Relaxed surfaces of Ba3Pt7Ag8 (P-62m)

Miller indices refer to the conventional cell with roughly a = 9.8 Å, c = 4.5 Å. A slab's termination, or an adsorbate's site, needn't be the most stable one. Unless it was free, the lattice is the bulk crystal's, which may come from another functional.

A (10-10) slab (32 Ag, 12 Ba and 28 Pt atoms), relaxed in r2SCAN with the first 42 atoms held:
72
Lattice="9.001 0 0 0 9.7758 0 0 0 32.7837" pbc="T T F"
Ag 0 0 12.158
Ag 4.501 0 12.158
Ba 0 3.25 12.173
Ba 4.501 3.25 12.173
Ag 0 6.536 12.19
Ag 4.501 6.536 12.19
Pt 2.25 8.17 12.253
Pt 6.751 8.17 12.253
Pt 2.25 0.885 13.5
Pt 6.751 0.885 13.5
Pt 2.25 5.773 13.637
Pt 6.751 5.773 13.637
Ag 0 1.648 14.947
Ag 4.501 1.648 14.947
Pt 2.25 3.282 14.884
Pt 6.751 3.282 14.884
Ag 0 4.888 14.98
Ag 4.501 4.888 14.98
Ba 0 8.138 14.964
Ba 4.501 8.138 14.964
Ag 2.25 0.829 16.366
Ag 6.751 0.829 16.366
Pt 2.25 5.608 16.418
Pt 6.751 5.608 16.418
Pt 0 0 17.802
Pt 4.501 0 17.802
Ba 0 3.276 17.802
Ba 4.501 3.276 17.802
Ag 0 6.48 17.802
Ag 4.501 6.48 17.802
Ag 2.25 8.118 17.802
Ag 6.751 8.118 17.802
Ag 2.25 0.829 19.237
Ag 6.751 0.829 19.237
Pt 2.25 5.608 19.185
Pt 6.751 5.608 19.185
Ag 0 4.888 20.624
Ag 4.501 4.888 20.624
Ba 0 8.138 20.639
Ba 4.501 8.138 20.639
Ag 0 1.648 20.656
Ag 4.501 1.648 20.656
Ag 2.25 5.582 8.061
Pt 6.751 0.584 8.247
Ag 0.034 1.704 9.276
Ag 4.466 1.704 9.276
Ag 6.751 3.302 9.256
Ba 4.575 8.173 9.304
Ba 8.927 8.173 9.304
Ag 2.25 3.201 9.407
Pt 0 4.847 9.464
Pt 4.5 4.847 9.464
Pt 2.25 0.739 10.732
Ag 6.751 5.725 10.746
Pt 6.751 0.725 10.806
Ag 2.25 5.769 10.8
Pt 6.751 3.25 20.775
Pt 2.25 3.321 20.771
Pt 2.25 0.915 22.009
Pt 6.751 5.657 22.005
Pt 2.25 5.792 21.978
Pt 6.751 0.817 22.068
Pt 6.751 8.121 23.099
Pt 2.25 8.211 23.153
Ba 0.082 3.208 23.441
Ba 4.418 3.208 23.441
Ag 0.077 6.621 23.491
Ag 4.423 6.621 23.491
Ag 4.598 9.649 23.583
Ag 8.904 9.649 23.583
Pt 2.25 0.806 24.573
Ag 6.751 5.873 24.734

A (10-10) slab (16 Ag, 6 Ba and 14 Pt atoms), relaxed in r2SCAN with the first 16 atoms held:
36
Lattice="4.5005 0 0 0 9.7758 0 0 0 31.3482" pbc="T T F"
Ba 0 3.25 12.145
Ag 0 6.536 12.128
Ag 0 0 12.16
Ag 2.25 5.717 13.547
Pt 2.25 0.72 13.598
Ag 0 1.592 14.982
Ag 2.25 3.23 14.982
Pt 0 4.888 14.982
Ba 0 8.164 14.982
Pt 2.25 0.72 16.366
Ag 2.25 5.717 16.418
Ag 0 0 17.804
Ba 0 3.25 17.819
Ag 0 6.536 17.837
Pt 2.25 8.17 17.899
Pt 2.25 0.885 19.147
Ag 2.25 0.975 8.015
Pt 2.25 5.758 8.184
Ag 0 4.677 9.127
Ba 0 8.002 9.225
Ag 0 1.691 9.332
Pt 2.25 3.277 9.622
Pt 2.25 0.841 10.816
Pt 2.25 5.763 10.771
Pt 2.25 8.175 12.024
Pt 2.25 5.728 19.274
Ag 0 1.603 20.599
Pt 2.25 3.265 20.608
Ag 0 4.891 20.648
Ba 0 8.118 20.593
Ag 2.25 0.843 22.054
Pt 2.25 5.583 22.114
Pt 0 9.662 23.202
Ba 0 3.233 23.344
Ag 0 6.58 23.44
Ag 2.25 8.129 23.456

A (11-20) slab (24 Ag, 9 Ba and 21 Pt atoms), relaxed in r2SCAN with the first 18 atoms held:
54
Lattice="4.5005 0 0 0 16.9321 0 0 0 28.8815" pbc="T T F"
Ag 0 0 12.844
Ag 0 5.611 12.788
Ag 0 11.321 12.788
Pt 2.25 4.165 13.551
Ag 2.25 7.031 13.607
Ag 2.25 9.902 13.607
Pt 2.25 12.767 13.551
Pt 2.25 1.384 13.716
Pt 2.25 15.548 13.716
Ag 0 2.822 14.436
Pt 0 8.466 14.436
Ag 0 14.11 14.436
Ba 0 0 16.048
Pt 2.25 2.917 16.042
Pt 2.25 14.015 16.042
Ba 0 5.629 16.074
Ag 2.25 8.466 16.094
Ba 0 11.303 16.074
Ag 0 2.925 7.947
Ag 0 14.007 7.947
Ag 0 8.466 7.981
Ag 2.25 1.442 8.683
Ag 2.25 15.49 8.683
Pt 2.25 4.225 8.918
Pt 2.25 12.707 8.918
Pt 2.25 7.147 9
Pt 2.25 9.785 9
Ag 0 5.677 9.181
Ag 0 11.255 9.181
Pt 0 0 9.439
Ba 0 2.86 11.14
Ba 0 8.466 11.148
Ba 0 14.072 11.14
Ag 2.25 0 11.172
Pt 2.25 5.581 11.211
Pt 2.25 11.351 11.211
Ag 0 2.814 17.711
Ag 0 8.466 17.748
Ag 0 14.118 17.711
Pt 2.25 4.278 18.421
Pt 2.25 12.654 18.421
Ag 2.25 1.432 18.559
Pt 2.25 7.089 18.584
Pt 2.25 9.843 18.584
Ag 2.25 15.5 18.559
Ag 0 5.682 19.272
Ag 0 11.251 19.272
Pt 0 0 19.456
Pt 2.25 5.494 20.836
Pt 2.25 11.438 20.836
Ag 2.25 0 20.999
Ba 0 3.031 21.018
Ba 0 8.466 20.95
Ba 0 13.901 21.018

A (30-31) slab (40 Ag, 15 Ba and 35 Pt atoms), relaxed in r2SCAN with the first 21 atoms held:
90
Lattice="9.7758 0 0 4.8879 15.9363 0 0 0 27.6736" pbc="T T F"
Pt 6.493 14.895 12.601
Ag 11.433 9.532 12.682
Pt 6.493 4.17 12.762
Ag 3.24 0.832 13.85
Pt 4.003 3.507 13.819
Ba 6.526 0.823 13.864
Ag 9.776 0.815 13.877
Pt 8.89 3.434 13.935
Ag 4.888 6.127 13.877
Ag 8.128 6.109 13.905
Ba 11.414 6.119 13.89
Pt 4.168 8.797 13.854
Ag 8.947 8.77 13.898
Ba 6.5 11.439 13.877
Pt 9.776 11.439 13.877
Ag 13.072 11.439 13.877
Ag 8.947 14.108 13.856
Pt 13.943 14.08 13.9
Pt 1.606 2.772 14.992
Ag 11.433 13.345 15.073
Pt 6.493 7.982 15.153
Ag 1.606 1.872 8.113
Pt 11.406 12.25 8.394
Ba 6.516 3.837 8.942
Ba 11.458 9.269 8.941
Ag 3.293 3.796 9.033
Ag 5.065 9.014 9.018
Ag 8.02 9.086 9.005
Ba 6.596 14.379 8.986
Ag 9.888 14.443 8.968
Ag 8.926 1.09 9.121
Ag 8.941 6.451 9.1
Ag 12.961 14.379 9.071
Pt 3.979 1.083 9.229
Pt 9.675 3.739 9.221
Pt 8.991 11.745 9.23
Pt 4.3 6.386 9.283
Pt 4.001 11.637 9.265
Ag 11.445 5.708 10.186
Pt 6.498 11.085 10.154
Pt 6.487 0.353 10.374
Pt 9.865 7.663 11.393
Ba 1.643 2.302 11.488
Ag 4.932 2.319 11.466
Ag 8.112 2.331 11.47
Pt 4.168 4.957 11.498
Ag 8.946 4.996 11.533
Ag 3.219 7.634 11.465
Ba 6.493 7.649 11.55
Pt 4.203 10.229 11.531
Ag 8.916 10.245 11.496
Ag 4.926 12.944 11.476
Ag 8.08 12.945 11.484
Ba 11.398 12.992 11.513
Pt 13.779 15.543 11.525
Pt 8.907 15.576 11.458
Ag 4.059 1.937 16.211
Pt 4.01 7.339 16.229
Ba 11.406 9.903 16.246
Pt 4.195 12.648 16.227
Ba 6.494 15.217 16.186
Pt 9.038 1.995 16.265
Ag 3.235 4.6 16.283
Ag 9.816 4.626 16.257
Ba 6.533 4.659 16.285
Pt 8.919 7.312 16.289
Ag 4.937 9.936 16.288
Ag 8.079 9.939 16.274
Ag 8.92 12.629 16.263
Ag 13 15.248 16.296
Pt 9.863 15.213 16.357
Pt 11.394 6.609 17.334
Ag 6.547 1.248 17.562
Pt 6.498 11.8 17.612
Pt 9.129 0.605 18.496
Pt 4.804 3.223 18.483
Pt 8.974 5.832 18.508
Pt 8.988 11.129 18.533
Pt 4.01 11.248 18.495
Ag 4.023 5.819 18.62
Ag 4.061 0.494 18.655
Ba 1.549 3.048 18.742
Ba 6.621 8.396 18.71
Ag 3.207 8.493 18.694
Ag 8.014 13.8 18.747
Ag 5.05 13.902 18.711
Ag 7.987 3.251 18.795
Ag 9.908 8.432 18.788
Ba 11.447 13.607 18.808
Pt 11.413 10.628 19.353

A (11-21) slab (32 Ag, 12 Ba and 28 Pt atoms), relaxed in r2SCAN with the first 24 atoms held:
72
Lattice="10.762 0 0 -2.5579 10.4536 0 0 0 28.0164" pbc="T T F"
Ag 2.07 2.638 11.795
Pt 8.491 6.094 11.759
Pt 3.901 9.696 11.759
Ag 8.204 1.312 12.327
Pt 3.764 4.796 12.327
Ag -0.676 8.281 12.327
Ba 5.252 2.097 13.437
Pt 8.491 3.852 13.383
Ba 0.788 5.6 13.437
Ag 6.211 5.589 13.421
Ag 3.952 7.361 13.421
Ba 7.134 9.09 13.419
Pt 1.724 9.163 13.383
Pt 2.019 0.331 13.495
Pt -0.158 2.04 13.495
Ag 8.64 6.386 14.522
Ag 4.149 9.91 14.522
Ag 2.267 2.889 14.56
Pt 8.341 1.64 15.07
Ag 3.952 5.036 15.105
Pt -0.389 8.492 15.07
Ag 3.764 0.225 15.638
Ag -0.676 3.71 15.638
Pt 5.646 7.194 15.638
Ag 5.251 1.622 7.841
Ag 0.328 5.486 7.841
Ag 6.729 8.574 7.951
Ag 0.17 0.216 8.546
Pt 6.697 3.781 8.672
Ag 8.274 6.017 8.686
Pt 2.081 7.403 8.672
Ag 3.878 9.467 8.686
Pt 1.786 2.276 9.145
Ag 4.295 3.169 10.019
Ba 9.622 3.216 9.992
Ag 2.057 4.926 10.019
Ba 0.837 10.111 9.992
Pt 6.619 1.41 10.132
Ba 5.213 6.642 10.061
Pt -0.204 6.765 10.132
Pt 8.296 8.335 10.205
Pt 6.125 10.039 10.205
Ag 0.391 0.498 11.243
Ag 6.727 3.977 11.3
Ag 2.264 7.479 11.3
Ba 0.793 1.01 16.698
Pt 6.164 1.094 16.714
Ba 7.132 4.474 16.72
Pt -0.403 6.247 16.714
Ba 2.651 7.991 16.72
Ag 8.096 7.974 16.735
Ag 5.821 9.759 16.735
Pt 3.885 2.724 16.84
Pt 1.722 4.421 16.84
Ag 4.173 5.317 17.787
Ag 8.582 1.814 17.862
Ag -0.278 8.767 17.862
Pt 4.059 0.513 18.409
Pt -0.466 4.065 18.409
Ag 5.912 7.533 18.416
Pt 7.601 9.685 18.923
Ag 5.718 2.64 18.995
Ag 1.205 6.182 18.995
Pt 8.087 3.68 19.811
Pt 1.653 8.73 19.811
Ba 2.637 3.361 19.87
Pt 5.897 5.228 19.866
Pt 3.677 6.971 19.866
Ag 10.278 1.757 20.003
Ba 8.807 6.695 20.046
Ba 4.41 10.146 20.046
Ag -0.737 10.401 20.003

A (21-31) slab (32 Ag, 12 Ba and 28 Pt atoms), relaxed in r2SCAN with the first 30 atoms held:
72
Lattice="10.762 0 0 -0.6759 13.2713 0 0 0 25.7609" pbc="T T F"
Pt 8.341 9.238 11.024
Pt -0.158 7.64 11.32
Ag 0.188 0.925 11.41
Pt 1.882 3.148 11.387
Ba 5.252 7.579 11.373
Ag 8.589 11.981 11.417
Ag 2.07 5.905 11.807
Ag 4.329 4.189 12.249
Ag 2.267 8.648 12.236
Pt 3.901 10.9 12.223
Ba 9.668 4.203 12.261
Ag 5.646 13.045 12.257
Pt 6.609 2.497 12.645
Ba 3.37 0.811 13.135
Ag 6.758 5.235 13.116
Pt 8.491 7.411 13.122
Ag 10.086 9.671 13.126
Pt 8.721 0.77 13.206
Pt -0.539 12.387 13.632
Pt 1.724 10.789 13.928
Ag 0.385 1.858 14.025
Ag 2.07 4.074 14.018
Pt 3.764 6.296 13.995
Ba 7.134 10.727 13.981
Ag 3.952 9.053 14.415
Pt 6.459 0.777 14.831
Ag 4.149 11.797 14.844
Ag 8.204 2.922 14.864
Ag 6.211 7.337 14.857
Ba 0.788 7.351 14.869
Ag 6.354 3.333 7.872
Ag 2.255 12.329 7.944
Pt 4.765 1.135 8.088
Ba 9.943 7.918 8.178
Pt 4.327 7.455 8.37
Pt 6.487 5.991 8.521
Ba 3.447 4.523 8.684
Ag 6.658 8.834 8.76
Pt 8.707 4.381 8.935
Ag 8.446 10.994 8.853
Pt -0.543 13.031 8.906
Ag 0.084 2.643 9.178
Ag 3.762 9.935 9.307
Ba 7.811 0.927 9.418
Ag 2.431 1.141 9.615
Ag 0.382 5.364 9.651
Pt 2.057 7.638 9.658
Pt 4.05 12.563 10.058
Ag 8.207 6.537 10.539
Ag 4.893 2.074 10.565
Pt 6.563 4.244 10.566
Pt 6.148 10.858 10.612
Ba 0.917 11.022 10.648
Pt 8.517 5.617 15.196
Pt -0.376 10.667 15.692
Ag 1.302 12.873 15.743
Pt -0.083 3.91 15.805
Ba 5.193 3.944 15.841
Ag 8.526 8.259 15.891
Pt 2.193 2.302 16.078
Pt 4.343 0.781 16.438
Pt 5.647 9.54 16.501
Ag 3.961 7.258 16.596
Ba 9.806 0.643 16.683
Ag 2.158 5.102 16.792
Ag 5.871 12.219 17.007
Pt 8.471 3.887 17.316
Ba 2.533 10.333 17.446
Ag 8.119 10.495 17.366
Ag 6.794 1.707 17.451
Ag 10.088 6.143 17.47
Pt -0.199 8.891 17.576

A (21-30) slab (32 Ag, 12 Ba and 28 Pt atoms), relaxed in r2SCAN with the first 28 atoms held:
72
Lattice="4.5005 0 0 0 25.8642 0 0 0 28.5625" pbc="T T F"
Ag 0 4.339 12.105
Ag 0 12.932 12.13
Ba 0 21.57 12.135
Pt 2.25 8.666 12.217
Pt 2.25 5.904 12.581
Ag 2.25 18.788 12.691
Ag 2.25 3.1 13.178
Ag 0 7.39 13.196
Ba 0 15.998 13.208
Ag 0 24.597 13.184
Ag 2.25 0.281 13.72
Pt 2.25 13.329 13.688
Ba 0 10.466 14.246
Pt 2.25 23.321 14.206
Pt 0 1.847 14.263
Ag 0 19.097 14.3
Pt 2.25 7.6 14.791
Pt 2.25 20.621 14.894
Ba 0 4.943 15.335
Ag 0 13.576 15.305
Ag 0 22.169 15.329
Pt 2.25 17.903 15.417
Pt 2.25 15.141 15.78
Ag 2.25 2.161 15.89
Ag 0 7.97 16.384
Ag 2.25 12.338 16.377
Ag 0 16.627 16.396
Ba 0 25.235 16.407
Ag 0 0.581 7.965
Pt 2.25 14.715 8.595
Pt 2.25 1.988 8.819
Ag 0 3.513 8.901
Ba 0 12.53 8.9
Ag 0 20.99 8.977
Pt 2.25 25.259 9.167
Ag 2.25 9.585 9.555
Ag 0 23.895 9.575
Pt 2.25 22.45 9.663
Ag 0 15.635 9.869
Ba 0 6.659 10.007
Ag 2.25 19.711 9.959
Pt 2.25 4.087 10.493
Ag 2.25 16.956 10.518
Pt 0 18.46 10.982
Ba 0 1.131 11.081
Ag 0 9.876 11.098
Pt 2.25 14.1 11.096
Pt 2.25 11.39 11.697
Pt 2.25 24.236 11.652
Ag 2.25 9.52 16.932
Pt 2.25 22.592 16.878
Pt 2.25 6.721 17.358
Ba 0 19.743 17.415
Ag 0 2.446 17.481
Pt 0 11.055 17.564
Pt 2.25 16.852 17.907
Pt 2.25 3.988 18.085
Ag 0 5.562 18.43
Pt 2.25 1.286 18.65
Ba 0 14.234 18.732
Ag 0 22.888 18.768
Pt 2.25 24.476 18.785
Ag 2.25 11.333 19.06
Ag 2.25 21.668 19.634
Ag 0 25.807 19.596
Ba 0 8.456 19.709
Ag 0 17.41 19.835
Pt 2.25 6.014 19.96
Ag 2.25 18.851 20.22
Pt 0 20.309 20.246
Pt 2.25 15.935 20.29
Ba 0 3.21 20.494

A (20-21) slab (32 Ag, 12 Ba and 28 Pt atoms), relaxed in r2SCAN with the first 30 atoms held:
72
Lattice="9.7758 0 0 4.8879 12.3569 0 0 0 27.6376" pbc="T T F"
Ag 3.24 2.712 11.491
Ba 6.526 2.7 11.504
Ag 9.776 2.69 11.515
Pt 4.003 5.342 11.979
Ag 11.433 11.474 12.029
Pt 8.89 5.249 12.079
Ag 4.888 7.901 12.543
Ag 8.128 7.879 12.567
Ba 11.414 7.891 12.554
Pt 11.381 4.394 12.987
Pt 4.168 10.526 13.037
Ag 8.947 10.49 13.075
Ba 1.612 0.756 13.571
Pt 4.888 0.756 13.571
Ag 8.184 0.756 13.571
Pt 9.056 3.343 14.104
Ag 4.059 3.379 14.067
Pt 6.493 9.475 14.154
Ag 3.24 5.99 14.575
Ba 6.526 5.978 14.588
Ag 9.776 5.968 14.599
Ag 6.545 2.395 15.113
Pt 4.003 8.62 15.063
Pt 8.89 8.527 15.162
Ag 4.888 11.18 15.626
Ba 11.414 11.169 15.637
Ag 8.128 11.157 15.65
Pt 9.056 1.447 16.121
Pt 11.381 7.672 16.071
Ag 4.059 1.412 16.158
Ag 8.969 9.285 7.998
Pt 4.14 9.112 8.178
Pt 6.526 2.628 8.305
Ag 7.968 11.847 8.267
Ag 5.046 11.711 8.365
Ba 11.459 11.907 8.352
Ag 11.439 8.171 8.95
Pt 8.882 1.869 9.083
Pt 4.129 1.964 9.06
Ba 11.495 4.602 9.35
Ag 5.02 4.655 9.337
Ag 8.078 4.589 9.428
Pt 1.613 1.173 9.852
Pt 4.105 7.184 10
Ag 8.981 7.179 9.972
Ba 6.486 9.746 10.45
Pt 9.819 9.82 10.494
Ag 13.017 9.858 10.539
Ag 4.021 0.03 10.983
Pt 9.094 0.039 11.04
Pt 6.505 6.204 11.078
Ba 1.61 3.943 16.521
Ag 8.157 4.002 16.644
Pt 4.905 3.947 16.677
Ag 4.054 6.624 17.07
Pt 9.046 6.704 17.205
Pt 1.617 0.418 17.27
Ag 13.113 9.219 17.808
Ag 9.753 9.284 17.753
Ag 6.526 5.602 18.098
Ba 6.531 9.588 18.056
Pt 9.021 11.946 18.133
Pt 13.784 12.009 18.09
Ba 6.572 1.873 18.812
Ag 3.126 2.132 18.821
Ag 9.945 2.187 18.812
Pt 11.427 11.131 18.801
Pt 9.165 4.789 19.048
Ag 4.111 4.682 19.203
Pt 4.925 7.367 19.487
Ba 11.371 6.99 19.585
Ag 7.826 7.077 19.852

A (30-32) slab (48 Ag, 18 Ba and 42 Pt atoms), relaxed in r2SCAN:
108
Lattice="9.7758 0 0 0 21.6561 0 0 0 26.4414" pbc="T T F"
Ag 3.949 12.378 8.053
Pt 4.113 5.257 8.231
Pt 3.83 19.87 8.153
Ag 7.737 15.364 8.608
Ag 5.034 0.638 8.719
Ag 7.911 0.853 8.702
Ag 5.106 7.761 8.764
Ba 1.765 8.041 8.779
Ba 1.652 15.286 8.809
Ba 1.762 0.648 8.892
Ag 1.651 4.236 8.896
Ag 8.09 7.772 8.904
Pt 4.931 14.795 8.979
Pt 1.707 11.131 9.148
Pt 1.692 18.547 9.066
Ag 4.184 17.476 9.555
Pt 4.072 3.092 9.79
Ag 9.002 3.167 9.786
Pt 4.078 10.188 9.814
Pt 9.104 10.208 9.8
Pt 9.234 17.387 9.763
Ba 6.614 12.665 10.346
Pt 9.73 5.768 10.392
Ba 6.459 5.432 10.539
Pt 6.521 9.29 10.54
Ag 0.05 12.792 10.457
Ba 6.52 20.045 10.507
Ag 9.726 20.019 10.476
Ag 3.324 12.852 10.633
Ag 6.521 16.472 10.647
Pt 6.443 1.949 10.693
Ag 3.255 5.678 10.682
Ag 3.301 20.022 10.736
Pt 8.861 0.808 11.346
Pt 9.05 15.253 11.328
Pt 3.965 0.948 11.396
Pt 4.192 8.094 11.514
Ag 8.933 8.115 11.532
Ag 4.044 15.351 11.519
Pt 1.557 21.554 12.215
Ba 1.582 3.462 12.289
Ag 8.084 10.658 12.335
Ag 8.206 17.802 12.329
Pt 4.866 17.925 12.283
Ag 8.057 3.283 12.443
Ag 1.64 7.053 12.373
Ag 4.909 10.639 12.406
Ba 1.629 10.693 12.384
Pt 1.596 14.135 12.37
Ba 1.613 17.876 12.361
Ag 4.826 3.354 12.468
Ag 8.942 5.82 13.128
Pt 8.845 13.192 13.09
Pt 9.032 20.338 13.167
Pt 4.145 5.922 13.274
Ag 4.054 20.44 13.313
Pt 3.957 13.068 13.351
Ag 3.169 1.321 13.999
Ag 9.714 1.25 13.973
Ag 0.021 15.622 14.036
Ba 6.501 8.384 14.08
Ag 3.319 8.458 14.112
Pt 6.484 12.125 14.071
Ag 3.196 15.602 14.107
Ba 6.517 15.567 14.057
Ag 6.528 19.207 14.069
Ba 6.47 1.142 14.152
Pt 6.445 4.707 14.226
Pt 9.754 8.335 14.158
Ag 8.932 10.91 14.923
Ag 4.045 18.145 14.909
Pt 9.08 18.166 14.928
Pt 8.852 3.656 15.045
Pt 3.973 3.796 15.096
Pt 4.162 11.007 15.113
Pt 1.556 2.655 15.749
Ag 8.189 6.238 15.706
Ag 1.633 9.788 15.795
Ag 8.212 13.408 15.809
Ag 8.143 20.582 15.759
Ba 1.632 6.215 15.934
Pt 1.633 16.97 15.902
Ba 1.571 20.828 15.903
Ag 4.838 6.242 15.966
Ag 4.937 13.468 15.985
Pt 4.842 20.492 16.049
Ba 1.726 13.595 16.096
Pt 4.216 16.052 16.641
Pt 8.966 16.073 16.627
Ag 4.114 1.437 16.655
Pt 8.959 1.512 16.651
Pt 4.346 8.873 16.678
Ag 9.072 8.784 16.887
Pt 6.595 15.13 17.294
Pt 6.58 7.713 17.375
Ag 6.539 0.368 17.545
Ba 6.65 3.956 17.55
Pt 0.043 11.465 17.462
Ag 3.202 18.489 17.537
Ba 6.54 10.975 17.632
Ag 3.023 3.751 17.74
Ag 0.146 3.966 17.722
Ba 6.653 18.219 17.662
Ag 0.219 18.499 17.677
Ag 2.849 10.896 17.834
Pt 9.001 21.003 18.211
Pt 8.718 6.39 18.288
Ag 8.837 13.882 18.388
